Relaxed structures: Pnma La2TiO5(001) on P-4m2 Si3Ge(112) [diamond structure (110)]

2 cells of La2TiO5(001) on 2 of Si3Ge(112), with [010] along [11-1]; the film is strained by −0.5% and −1.1% in the plane and +1.0% along its normal. The learned potential PET-MAD placed the film on the substrate, for up to three pairs of terminations. DFT then relaxed up to 6 Å on each side of the interface, with the rest of the substrate held and the rest of the film rigid, and the same atoms of each slab alone.

The strained slab of Pnma La2TiO5(001) alone (32 La, 80 O and 16 Ti atoms), relaxed in r2SCAN+rVV10:
128
Lattice="0 7.7543 0 -10.9406 0 0 0 0 35.84" pbc="T T F"
O -1.527 1.891 6.945
O -1.527 5.769 6.947
La -2.874 3.82 7.169
La -2.874 7.697 7.169
O -7.805 1.887 7.458
O -7.789 5.764 7.476
O -4.26 1.89 7.806
O -4.262 5.767 7.795
Ti -7.973 3.821 7.913
Ti -7.973 7.706 7.913
O -9.555 3.825 8.652
O -9.555 7.703 8.652
La -0.18 1.887 8.874
La -0.178 5.764 8.876
O -1.554 3.825 9.095
O -1.554 7.702 9.096
O -6.93 3.815 9.358
O -6.93 7.712 9.358
La -5.426 1.886 9.711
La -5.449 5.763 9.686
O -4.219 3.835 10.489
O -4.219 7.691 10.489
O -1.988 1.886 10.774
Ti -2.46 3.824 10.776
O -1.969 5.763 10.776
Ti -2.46 7.696 10.776
O -9.914 1.889 11.037
O -9.91 5.766 11.038
La -8.515 3.826 11.453
La -8.515 7.704 11.453
O -6.968 1.888 11.764
O -6.97 5.765 11.763
O -2.042 3.824 12.569
O -2.042 7.702 12.569
La -0.515 1.887 12.879
La -0.515 5.764 12.879
O -10.06 3.836 13.352
O -10.06 7.714 13.352
Ti -6.614 1.866 13.638
O -7.114 3.827 13.601
Ti -6.614 5.743 13.638
O -7.114 7.705 13.601
O -4.918 1.935 14.142
O -4.918 5.812 14.142
La -3.447 3.837 14.646
La -3.447 7.714 14.646
O -2.079 1.885 14.8
O -2.079 5.762 14.8
O -7.549 1.886 15.293
O -7.549 5.763 15.293
La -8.917 3.837 15.444
La -8.917 7.714 15.444
O -10.386 1.936 15.952
O -10.386 5.813 15.952
Ti -1.142 1.863 16.455
O -1.641 3.827 16.494
Ti -1.142 5.74 16.455
O -1.641 7.704 16.494
O -4.585 3.83 16.74
O -4.585 7.707 16.74
La -5.982 1.887 17.21
La -5.982 5.764 17.21
O -7.51 3.824 17.521
O -7.51 7.701 17.521
O -1.474 1.883 18.313
O -1.474 5.76 18.313
La -3 3.819 18.621
La -3 7.696 18.621
O -4.396 1.874 19.094
O -4.396 5.752 19.094
O -7.34 1.883 19.339
O -7.34 5.76 19.339
Ti -7.843 3.816 19.377
Ti -7.843 7.693 19.377
O -9.543 3.77 19.868
O -9.543 7.647 19.868
La -0.071 1.869 20.392
La -0.071 5.747 20.392
O -1.442 3.82 20.544
O -1.442 7.697 20.544
O -6.914 3.822 21.037
O -6.914 7.699 21.037
La -5.542 1.87 21.187
La -5.542 5.747 21.187
O -4.074 3.768 21.708
O -4.074 7.646 21.708
O -1.875 1.881 22.238
Ti -2.374 3.825 22.2
O -1.875 5.758 22.238
Ti -2.374 7.702 22.2
O -9.87 1.881 22.487
O -9.87 5.758 22.487
La -8.471 3.819 22.959
La -8.471 7.696 22.959
O -6.946 1.883 23.269
O -6.946 5.76 23.269
O -2.003 3.819 24.056
O -2.003 7.696 24.056
La -0.474 1.882 24.374
La -0.474 5.76 24.374
O -10.018 3.818 24.808
O -10.018 7.695 24.808
Ti -6.524 1.868 25.061
O -7.027 3.821 25.055
Ti -6.524 5.745 25.061
O -7.027 7.698 25.055
O -4.768 1.874 25.308
O -4.768 5.751 25.308
La -3.563 3.815 26.154
La -3.563 7.692 26.154
O -2.053 1.877 26.457
O -2.053 5.754 26.457
O -7.409 1.881 26.76
O -7.409 5.758 26.76
La -8.8 3.819 26.966
La -8.8 7.697 26.966
O -10.362 1.878 27.204
O -10.362 5.755 27.204
Ti -1.017 1.866 27.903
Ti -1.017 5.743 27.903
O -4.729 3.805 28.031
O -4.729 7.683 28.031
O -1.2 3.828 28.347
O -1.2 7.705 28.347
La -6.135 1.892 28.704
La -6.135 5.769 28.704
O -7.46 3.814 28.912
O -7.46 7.691 28.912

The interface (24 Ge, 8 H, 32 La, 80 O, 72 Si and 16 Ti atoms), relaxed in r2SCAN+rVV10:
232
Lattice="0 7.7543 0 -10.9406 0 0 0 0 64" pbc="T T F"
H -7.36 1.839 7.121
H -1.89 1.839 7.121
H -10.412 3.796 7.106
H -4.942 3.796 7.106
H -7.316 5.804 7.091
H -1.846 5.804 7.091
H -10.456 7.722 7.133
H -4.986 7.722 7.133
Si -8.218 1.865 8.348
Si -2.747 1.865 8.348
Si -9.533 3.798 8.314
Si -4.063 3.798 8.314
Ge -8.224 5.775 8.331
Ge -2.754 5.775 8.331
Si -9.588 7.719 8.35
Si -4.117 7.719 8.35
Si -6.826 1.853 10.235
Si -1.355 1.853 10.235
Ge -10.935 3.818 10.243
Ge -5.465 3.818 10.243
Si -6.844 5.774 10.27
Si -1.374 5.774 10.27
Si -5.474 7.686 10.262
Si -0.004 7.686 10.262
Ge -8.206 1.874 12.186
Ge -2.736 1.874 12.186
Si -9.575 3.836 12.209
Si -4.105 3.836 12.209
Si -8.204 5.747 12.191
Si -2.733 5.747 12.191
Si -9.567 7.663 12.167
Si -4.096 7.663 12.167
Si -6.838 1.885 14.142
Si -1.368 1.885 14.142
Si -5.47 3.805 14.123
Si 0 3.805 14.123
Si -6.838 5.724 14.104
Si -1.368 5.724 14.104
Ge -5.47 7.682 14.123
Ge 0 7.682 14.123
Si -9.573 3.794 16.042
Si -4.103 3.794 16.042
Si -8.205 1.875 16.061
Si -2.735 1.875 16.061
Ge -8.205 5.752 16.061
Ge -2.735 5.752 16.061
Si -9.573 7.71 16.081
Si -4.103 7.71 16.081
Si -6.838 1.865 17.981
Si -1.368 1.865 17.981
Ge -5.47 3.823 18
Ge 0 3.823 18
Si -6.838 5.781 18.019
Si -1.368 5.781 18.019
Si -5.47 7.7 18
Si 0 7.7 18
Ge -8.205 1.893 19.939
Ge -2.735 1.893 19.939
Si -8.205 5.77 19.939
Si -2.735 5.77 19.939
Si -9.573 7.69 19.919
Si -4.103 7.69 19.919
Si -9.573 3.851 19.958
Si -4.103 3.851 19.958
Si -6.838 1.922 21.896
Si -1.368 1.922 21.896
Si -5.47 3.841 21.877
Si 0 3.841 21.877
Si -6.838 5.76 21.858
Si -1.368 5.76 21.858
Ge -5.47 7.718 21.877
Ge 0 7.718 21.877
Si -8.205 1.911 23.816
Si -2.735 1.911 23.816
Si -9.573 3.831 23.796
Si -4.103 3.831 23.796
Ge -8.205 5.789 23.816
Ge -2.735 5.789 23.816
Si -9.573 7.746 23.835
Si -4.103 7.746 23.835
Si -6.815 1.889 25.724
Si -1.387 1.885 25.753
Ge -5.432 3.843 25.789
Ge -0.008 3.843 25.762
Si -6.807 5.804 25.756
Si -1.379 5.809 25.785
Si -5.442 7.727 25.786
Si -0.008 7.727 25.767
Ge -8.295 1.892 27.631
Si -8.289 5.801 27.606
Si -9.659 7.697 27.748
Si -4.088 7.704 27.731
Ge -2.648 1.896 27.799
Si -9.614 3.872 27.755
Si -4.042 3.866 27.754
Si -2.669 5.798 27.77
Si -6.56 1.909 29.188
Si -6.615 5.786 29.179
Si -1.174 5.781 29.628
Si -1.108 1.907 29.675
Si -5.445 3.863 29.726
Si -10.737 3.87 29.8
Ge -5.412 7.708 29.838
Ge -10.665 7.694 29.922
O -2.127 1.931 31.023
O -2.182 5.754 30.986
La -3.205 3.842 31.878
La -3.085 7.718 31.909
O -4.158 1.883 32.908
O -4.152 5.8 32.911
O -3.281 3.841 34.565
O -3.233 7.72 34.567
Ti -3.946 1.898 34.69
Ti -3.945 5.777 34.693
O -5.566 1.894 35.455
O -5.565 5.783 35.456
La -7.166 3.84 35.721
La -7.17 7.717 35.718
O -8.437 1.904 35.834
O -8.436 5.778 35.834
O -2.952 1.903 36.365
O -2.951 5.779 36.366
La -1.689 3.84 36.57
La -1.683 7.718 36.572
O -0.256 1.906 37.042
O -0.256 5.775 37.042
Ti -9.456 1.904 37.417
Ti -9.457 5.779 37.417
O -8.973 3.841 37.48
O -8.979 7.719 37.477
O -6.046 3.839 37.741
O -6.049 7.716 37.742
La -4.648 1.901 38.151
La -4.648 5.78 38.152
O -3.087 3.84 38.486
O -3.088 7.717 38.487
O -9.136 1.904 39.289
O -9.136 5.781 39.289
La -7.609 3.842 39.6
La -7.609 7.719 39.6
O -6.214 1.892 40.073
O -6.214 5.769 40.073
O -3.268 1.901 40.322
O -3.268 5.778 40.322
Ti -2.768 3.862 40.359
Ti -2.768 7.739 40.359
O -1.071 3.794 40.863
O -1.071 7.671 40.863
La -10.541 1.892 41.367
La -10.541 5.769 41.367
O -9.173 3.844 41.521
O -9.173 7.721 41.521
O -3.703 3.843 42.014
O -3.703 7.72 42.014
La -5.071 1.891 42.166
La -5.071 5.769 42.166
O -6.54 3.793 42.673
O -6.54 7.67 42.673
O -8.735 1.901 43.215
Ti -8.237 3.866 43.176
O -8.735 5.779 43.215
Ti -8.237 7.743 43.176
O -0.738 1.899 43.461
O -0.738 5.776 43.461
La -2.136 3.842 43.931
La -2.136 7.719 43.931
O -3.664 1.904 44.242
O -3.664 5.781 44.242
O -8.568 3.846 45.034
O -8.568 7.723 45.034
La -10.094 1.909 45.342
La -10.094 5.786 45.342
O -0.55 3.854 45.815
O -0.55 7.731 45.815
Ti -3.997 1.912 46.098
O -3.494 3.846 46.06
Ti -3.997 5.789 46.098
O -3.494 7.723 46.06
O -5.696 1.959 46.589
O -5.696 5.836 46.589
La -7.165 3.859 47.113
La -7.165 7.736 47.113
O -8.536 1.909 47.265
O -8.536 5.786 47.265
O -3.068 1.907 47.758
O -3.068 5.784 47.758
La -1.696 3.859 47.908
La -1.696 7.736 47.908
O -0.228 1.96 48.429
O -0.228 5.837 48.429
Ti -9.469 1.904 48.921
Ti -9.469 5.781 48.921
O -8.969 3.848 48.959
O -8.969 7.725 48.959
O -6.024 3.848 49.208
O -6.024 7.725 49.208
La -4.625 1.909 49.68
La -4.625 5.787 49.68
O -3.099 3.845 49.99
O -3.099 7.723 49.99
O -9.153 1.91 50.789
O -9.153 5.787 50.789
La -7.59 3.847 51.138
La -7.59 7.724 51.138
O -6.174 1.91 51.543
O -6.174 5.788 51.543
O -3.271 1.907 51.785
O -3.271 5.784 51.785
Ti -2.757 3.853 51.852
Ti -2.757 7.731 51.852
O -1.014 3.85 52.144
O -1.014 7.727 52.144
La -10.534 1.909 52.741
La -10.534 5.787 52.741
O -9.256 3.85 52.911
O -9.256 7.727 52.911
O -3.75 3.848 53.45
O -3.75 7.725 53.45
La -5.04 1.908 53.552
La -5.04 5.785 53.552
O -6.614 3.851 53.799
O -6.614 7.728 53.799
O -8.879 1.909 54.645
Ti -8.211 3.852 54.611
O -8.879 5.786 54.645
Ti -8.211 7.729 54.611
O -7.988 3.848 56.379
O -7.988 7.725 56.379
O -10.723 3.855 56.515
O -10.723 7.732 56.515
La -9.663 1.912 56.876
La -9.663 5.789 56.876

The strained slab of Pnma La2TiO5(001) alone (32 La, 80 O and 16 Ti atoms), relaxed in r2SCAN+rVV10:
128
Lattice="0 7.7543 0 -10.9406 0 0 0 0 38.4" pbc="T T F"
La -2.479 3.84 6.978
La -2.479 7.718 6.978
O -1.4 1.902 7.273
O -1.402 5.779 7.279
O -4.138 1.901 7.445
O -4.139 5.779 7.445
Ti -3.992 1.902 9.225
O -3.314 3.84 9.203
Ti -3.992 5.779 9.225
O -3.314 7.718 9.203
O -5.617 1.903 9.989
O -5.617 5.78 9.989
La -7.183 3.842 10.336
La -7.183 7.719 10.336
O -8.472 1.904 10.418
O -8.471 5.781 10.418
O -2.981 1.902 10.934
O -2.981 5.779 10.934
La -1.694 3.84 11.143
La -1.694 7.717 11.143
O -0.274 1.902 11.678
O -0.274 5.779 11.678
Ti -9.468 1.903 12.017
Ti -9.468 5.78 12.018
O -8.972 3.843 12.08
O -8.972 7.72 12.08
O -6.03 3.84 12.332
O -6.03 7.717 12.332
La -4.623 1.903 12.737
La -4.623 5.78 12.737
O -3.068 3.84 13.082
O -3.068 7.717 13.082
O -9.114 1.905 13.883
O -9.114 5.782 13.883
La -7.587 3.843 14.194
La -7.587 7.72 14.194
O -6.192 1.893 14.667
O -6.192 5.771 14.667
O -3.246 1.902 14.915
O -3.246 5.78 14.915
Ti -2.746 3.864 14.953
Ti -2.746 7.741 14.953
O -1.05 3.795 15.457
O -1.05 7.672 15.457
La -10.519 1.893 15.961
La -10.519 5.77 15.961
O -9.151 3.845 16.115
O -9.151 7.722 16.115
O -3.681 3.844 16.608
O -3.681 7.721 16.608
La -5.049 1.893 16.759
La -5.049 5.77 16.759
O -6.518 3.794 17.267
O -6.518 7.671 17.267
O -8.713 1.903 17.809
Ti -8.215 3.867 17.77
O -8.713 5.78 17.809
Ti -8.215 7.744 17.77
O -0.716 1.9 18.055
O -0.716 5.777 18.055
La -2.114 3.843 18.525
La -2.114 7.72 18.525
O -3.642 1.905 18.836
O -3.642 5.783 18.836
O -8.546 3.847 19.628
O -8.546 7.724 19.628
La -10.072 1.91 19.936
La -10.072 5.788 19.936
O -0.528 3.855 20.409
O -0.528 7.733 20.409
Ti -3.975 1.913 20.692
O -3.472 3.847 20.654
Ti -3.975 5.791 20.692
O -3.472 7.724 20.654
O -5.674 1.96 21.183
O -5.674 5.837 21.183
La -7.143 3.86 21.707
La -7.143 7.738 21.707
O -8.514 1.91 21.859
O -8.514 5.787 21.859
O -3.046 1.908 22.352
O -3.046 5.785 22.352
La -1.674 3.86 22.502
La -1.674 7.737 22.502
O -0.206 1.961 23.023
O -0.206 5.839 23.023
Ti -9.447 1.905 23.515
Ti -9.447 5.782 23.515
O -8.947 3.849 23.553
O -8.947 7.726 23.553
O -6.002 3.849 23.802
O -6.002 7.726 23.802
La -4.603 1.911 24.274
La -4.603 5.788 24.274
O -3.077 3.847 24.584
O -3.077 7.724 24.584
O -9.131 1.911 25.383
O -9.131 5.788 25.383
La -7.568 3.848 25.732
La -7.568 7.726 25.732
O -6.152 1.912 26.137
O -6.152 5.789 26.137
O -3.249 1.908 26.379
Ti -2.735 3.855 26.446
O -3.249 5.786 26.379
Ti -2.735 7.732 26.446
O -0.992 3.851 26.738
O -0.992 7.728 26.738
La -10.512 1.911 27.335
La -10.512 5.788 27.335
O -9.234 3.851 27.505
O -9.234 7.728 27.505
O -3.728 3.849 28.044
O -3.728 7.726 28.044
La -5.018 1.909 28.146
La -5.018 5.786 28.146
O -6.592 3.852 28.393
O -6.592 7.729 28.393
O -8.857 1.91 29.239
Ti -8.189 3.853 29.205
O -8.857 5.787 29.239
Ti -8.189 7.73 29.205
O -7.966 3.849 30.973
O -7.966 7.726 30.973
O -10.701 3.856 31.109
O -10.701 7.733 31.109
La -9.641 1.913 31.47
La -9.641 5.79 31.47

The interface (24 Ge, 8 H, 32 La, 80 O, 72 Si and 16 Ti atoms), relaxed in r2SCAN+rVV10:
232
Lattice="0 7.7543 0 -10.9406 0 0 0 0 61.44" pbc="T T F"
H -7.36 1.839 6.832
H -1.89 1.839 6.832
H -10.412 3.796 6.818
H -4.942 3.796 6.818
H -7.316 5.804 6.802
H -1.846 5.804 6.802
H -10.456 7.722 6.845
H -4.986 7.722 6.845
Si -9.533 3.798 8.025
Si -4.063 3.798 8.025
Ge -8.224 5.775 8.042
Ge -2.754 5.775 8.042
Si -8.218 1.865 8.059
Si -2.747 1.865 8.059
Si -9.588 7.719 8.061
Si -4.117 7.719 8.061
Si -6.826 1.853 9.946
Si -1.355 1.853 9.946
Ge -10.935 3.818 9.954
Ge -5.465 3.818 9.954
Si -6.844 5.774 9.981
Si -1.374 5.774 9.981
Si -5.474 7.686 9.973
Si -0.004 7.686 9.973
Ge -8.206 1.874 11.897
Ge -2.736 1.874 11.897
Si -9.575 3.836 11.92
Si -4.105 3.836 11.92
Si -8.204 5.747 11.902
Si -2.733 5.747 11.902
Si -9.567 7.663 11.878
Si -4.096 7.663 11.878
Si -5.47 3.805 13.834
Si 0 3.805 13.834
Si -6.838 5.724 13.815
Si -1.368 5.724 13.815
Ge -5.47 7.682 13.834
Ge 0 7.682 13.834
Si -6.838 1.885 13.853
Si -1.368 1.885 13.853
Si -8.205 1.875 15.773
Si -2.735 1.875 15.773
Si -9.573 3.794 15.753
Si -4.103 3.794 15.753
Ge -8.205 5.752 15.773
Ge -2.735 5.752 15.773
Si -9.573 7.71 15.792
Si -4.103 7.71 15.792
Si -6.838 1.865 17.692
Si -1.368 1.865 17.692
Ge -5.47 3.823 17.711
Ge 0 3.823 17.711
Si -6.838 5.781 17.73
Si -1.368 5.781 17.73
Si -5.47 7.7 17.711
Si 0 7.7 17.711
Ge -8.205 1.893 19.65
Ge -2.735 1.893 19.65
Si -8.205 5.77 19.65
Si -2.735 5.77 19.65
Si -9.573 7.69 19.631
Si -4.103 7.69 19.631
Si -9.573 3.851 19.669
Si -4.103 3.851 19.669
Si -6.838 1.922 21.608
Si -1.368 1.922 21.608
Si -5.47 3.841 21.588
Si 0 3.841 21.588
Si -6.838 5.76 21.569
Si -1.368 5.76 21.569
Ge -5.47 7.718 21.588
Ge 0 7.718 21.588
Si -8.205 1.911 23.527
Si -2.735 1.911 23.527
Si -9.573 3.831 23.508
Si -4.103 3.831 23.508
Ge -8.205 5.789 23.527
Ge -2.735 5.789 23.527
Si -9.573 7.746 23.546
Si -4.103 7.746 23.546
Si -6.75 1.888 25.408
Ge -0.094 3.84 25.414
Si -6.742 5.808 25.441
Si -0.09 7.729 25.422
Si -1.45 1.886 25.501
Ge -5.372 3.845 25.514
Si -1.433 5.806 25.532
Si -5.373 7.728 25.518
Ge -8.398 1.897 27.148
Si -8.398 5.799 27.109
Si -9.656 3.872 27.319
Si -9.697 7.701 27.315
Si -4.012 3.871 27.521
Si -4.036 7.699 27.499
Si -2.598 5.791 27.64
Ge -2.586 1.903 27.673
Si -6.739 1.904 28.719
Si -6.823 5.769 28.711
Si -5.688 3.86 29.245
Si -0.867 5.764 29.44
Ge -5.683 7.689 29.352
Si -0.801 1.941 29.471
Si -10.401 3.879 29.515
Ge -10.386 7.703 29.592
O -1.634 1.968 30.932
O -1.666 5.74 30.923
La -3.222 7.734 31.13
La -3.329 3.856 31.206
O -3.695 1.883 32.453
O -3.698 5.826 32.464
O -1.656 7.731 32.907
Ti -1.371 1.922 33.006
O -1.724 3.854 32.959
Ti -1.375 5.787 33.004
O -10.608 1.929 33.522
O -10.61 5.779 33.519
La -9.014 3.855 33.918
La -9.021 7.731 33.912
O -7.738 1.913 34.082
O -7.738 5.796 34.083
O -2.169 1.902 34.677
O -2.167 5.804 34.678
La -3.602 7.729 34.742
La -3.587 3.853 34.81
O -4.938 1.913 35.407
O -4.937 5.793 35.412
Ti -6.706 1.914 35.673
O -7.174 3.855 35.722
Ti -6.706 5.794 35.674
O -7.178 7.732 35.725
O -10.126 3.853 35.967
O -10.125 7.73 35.962
La -0.584 1.911 36.438
La -0.583 5.797 36.438
O -2.167 3.853 36.739
O -2.17 7.73 36.742
O -7.043 1.917 37.537
O -7.043 5.794 37.537
La -8.57 3.855 37.848
La -8.57 7.732 37.848
O -9.965 1.905 38.321
O -9.965 5.782 38.321
O -1.971 1.914 38.569
Ti -2.47 3.875 38.606
O -1.971 5.791 38.569
Ti -2.47 7.753 38.606
O -4.167 3.807 39.11
O -4.167 7.684 39.11
La -5.638 1.905 39.615
La -5.638 5.782 39.615
O -7.006 3.857 39.769
O -7.006 7.734 39.769
O -1.536 3.856 40.261
O -1.536 7.733 40.261
La -0.168 1.904 40.413
La -0.168 5.782 40.413
O -9.639 3.806 40.921
O -9.639 7.683 40.921
Ti -7.942 0.002 41.423
Ti -7.942 3.879 41.423
O -7.444 1.915 41.463
O -7.444 5.792 41.463
O -4.5 1.912 41.709
O -4.5 5.789 41.709
La -3.103 3.855 42.178
La -3.103 7.732 42.178
O -1.575 1.917 42.49
O -1.575 5.795 42.49
O -7.611 3.859 43.281
O -7.611 7.736 43.281
La -6.085 1.922 43.589
La -6.085 5.8 43.589
O -4.689 3.867 44.063
O -4.689 7.744 44.063
Ti -1.242 1.925 44.346
O -1.745 3.859 44.307
Ti -1.242 5.803 44.346
O -1.745 7.736 44.307
O -10.483 1.972 44.837
O -10.483 5.849 44.837
La -9.014 3.872 45.36
La -9.014 7.749 45.36
O -7.643 1.922 45.512
O -7.643 5.799 45.512
O -2.171 1.92 46.005
O -2.171 5.797 46.005
La -3.542 3.872 46.155
La -3.542 7.749 46.155
O -5.011 1.973 46.676
O -5.011 5.85 46.676
Ti -6.71 1.917 47.168
O -7.21 3.861 47.206
Ti -6.71 5.794 47.168
O -7.21 7.738 47.206
O -10.155 3.861 47.456
O -10.155 7.738 47.456
La -0.614 1.922 47.928
La -0.614 5.8 47.928
O -2.139 3.858 48.238
O -2.139 7.736 48.238
O -7.097 1.923 49.011
O -7.097 5.8 49.011
La -8.57 3.86 49.331
La -8.57 7.737 49.331
O -10.028 1.923 49.86
O -10.028 5.8 49.86
O -2.06 1.921 50.016
O -2.06 5.798 50.016
Ti -2.552 3.868 50.066
Ti -2.552 7.745 50.066
O -4.321 3.864 50.264
O -4.321 7.742 50.264
La -5.546 1.924 51.08
La -5.546 5.801 51.08
O -7.063 3.864 51.291
O -7.063 7.742 51.291
O -1.548 3.862 51.656
O -1.548 7.739 51.656
La -0.309 1.922 51.833
La -0.309 5.799 51.833
O -9.717 3.865 52.492
O -9.717 7.742 52.492
Ti -8.001 3.872 52.889
Ti -8.001 7.749 52.889
O -7.621 1.927 52.985
O -7.621 5.804 52.985
O -4.712 1.89 53.204
O -4.712 5.767 53.204
O -7.228 3.865 54.711
O -7.228 7.742 54.711
La -6.049 1.924 54.772
La -6.049 5.802 54.772

The strained slab of Pnma La2TiO5(001) alone (32 La, 80 O and 16 Ti atoms), relaxed in r2SCAN+rVV10:
128
Lattice="0 7.7543 0 -10.9406 0 0 0 0 38.4" pbc="T T F"
O -2.002 1.912 7.34
La -3.199 3.85 7.282
O -2.002 5.787 7.34
La -3.194 7.727 7.279
O -4.522 3.857 8.845
O -4.518 7.734 8.843
O -1.641 3.849 9.068
O -1.635 7.727 9.065
Ti -1.257 1.91 9.169
Ti -1.257 5.787 9.169
O -10.465 1.913 9.539
O -10.465 5.787 9.539
La -8.998 3.851 10.291
La -8.999 7.728 10.291
O -7.736 1.912 10.415
O -7.736 5.79 10.415
O -2.191 1.909 10.771
O -2.191 5.79 10.771
La -3.704 3.849 10.981
La -3.707 7.727 10.982
O -4.961 1.911 11.764
O -4.961 5.787 11.764
Ti -6.729 1.911 12.011
Ti -6.729 5.788 12.011
O -7.224 3.852 12.064
O -7.223 7.729 12.064
O -10.219 3.849 12.249
O -10.218 7.726 12.249
La -0.722 1.912 12.762
La -0.721 5.79 12.762
O -2.2 3.85 13.065
O -2.2 7.727 13.065
O -7.138 1.914 13.849
O -7.138 5.791 13.849
La -8.666 3.852 14.16
La -8.666 7.729 14.16
O -10.061 1.902 14.633
O -10.061 5.779 14.633
O -2.066 1.911 14.881
Ti -2.566 3.872 14.919
O -2.066 5.788 14.881
Ti -2.566 7.749 14.919
O -4.263 3.804 15.422
O -4.263 7.681 15.422
La -5.734 1.901 15.927
La -5.734 5.779 15.927
O -7.102 3.854 16.081
O -7.102 7.731 16.081
O -1.631 3.853 16.573
O -1.631 7.73 16.573
La -0.263 1.901 16.725
La -0.263 5.778 16.725
O -9.734 3.803 17.233
O -9.734 7.68 17.233
Ti -8.038 3.876 17.735
Ti -8.038 7.753 17.735
O -7.539 1.911 17.775
O -7.539 5.788 17.775
O -4.596 1.909 18.021
O -4.596 5.786 18.021
La -3.198 3.852 18.491
La -3.198 7.729 18.491
O -1.67 1.914 18.802
O -1.67 5.791 18.802
O -7.707 3.856 19.594
O -7.707 7.733 19.594
La -6.18 1.919 19.901
La -6.18 5.796 19.901
O -4.784 3.864 20.375
O -4.784 7.741 20.375
O -1.841 3.856 20.62
O -1.841 7.733 20.62
Ti -1.337 1.922 20.658
Ti -1.337 5.799 20.658
O -10.578 1.969 21.149
O -10.578 5.846 21.149
La -9.11 3.869 21.673
La -9.11 7.746 21.673
O -7.739 1.919 21.825
O -7.739 5.796 21.825
O -2.266 1.916 22.318
O -2.266 5.794 22.318
La -3.638 3.868 22.468
La -3.638 7.746 22.468
O -5.106 1.97 22.989
O -5.106 5.847 22.989
Ti -6.806 1.914 23.481
O -7.306 3.858 23.519
Ti -6.806 5.791 23.481
O -7.306 7.735 23.519
O -10.251 3.858 23.768
O -10.251 7.735 23.768
La -0.709 1.919 24.24
La -0.709 5.796 24.24
O -2.235 3.855 24.55
O -2.235 7.732 24.55
O -7.192 1.919 25.323
O -7.192 5.797 25.323
La -8.666 3.856 25.643
La -8.666 7.734 25.643
O -10.123 1.92 26.172
O -10.123 5.797 26.172
O -2.156 1.918 26.329
O -2.156 5.795 26.329
Ti -2.647 3.865 26.378
Ti -2.647 7.742 26.378
O -4.417 3.861 26.576
O -4.417 7.738 26.576
La -5.642 1.921 27.393
La -5.642 5.798 27.393
O -7.159 3.861 27.604
O -7.159 7.738 27.604
O -1.644 3.858 27.968
O -1.644 7.736 27.968
La -0.405 1.918 28.145
La -0.405 5.796 28.145
O -9.813 3.862 28.805
O -9.813 7.739 28.805
Ti -8.097 3.869 29.202
Ti -8.097 7.746 29.202
O -7.716 1.923 29.297
O -7.716 5.801 29.297
O -4.808 1.887 29.517
O -4.808 5.764 29.517
O -7.324 3.862 31.023
O -7.324 7.739 31.023
La -6.144 1.921 31.084
La -6.144 5.798 31.084
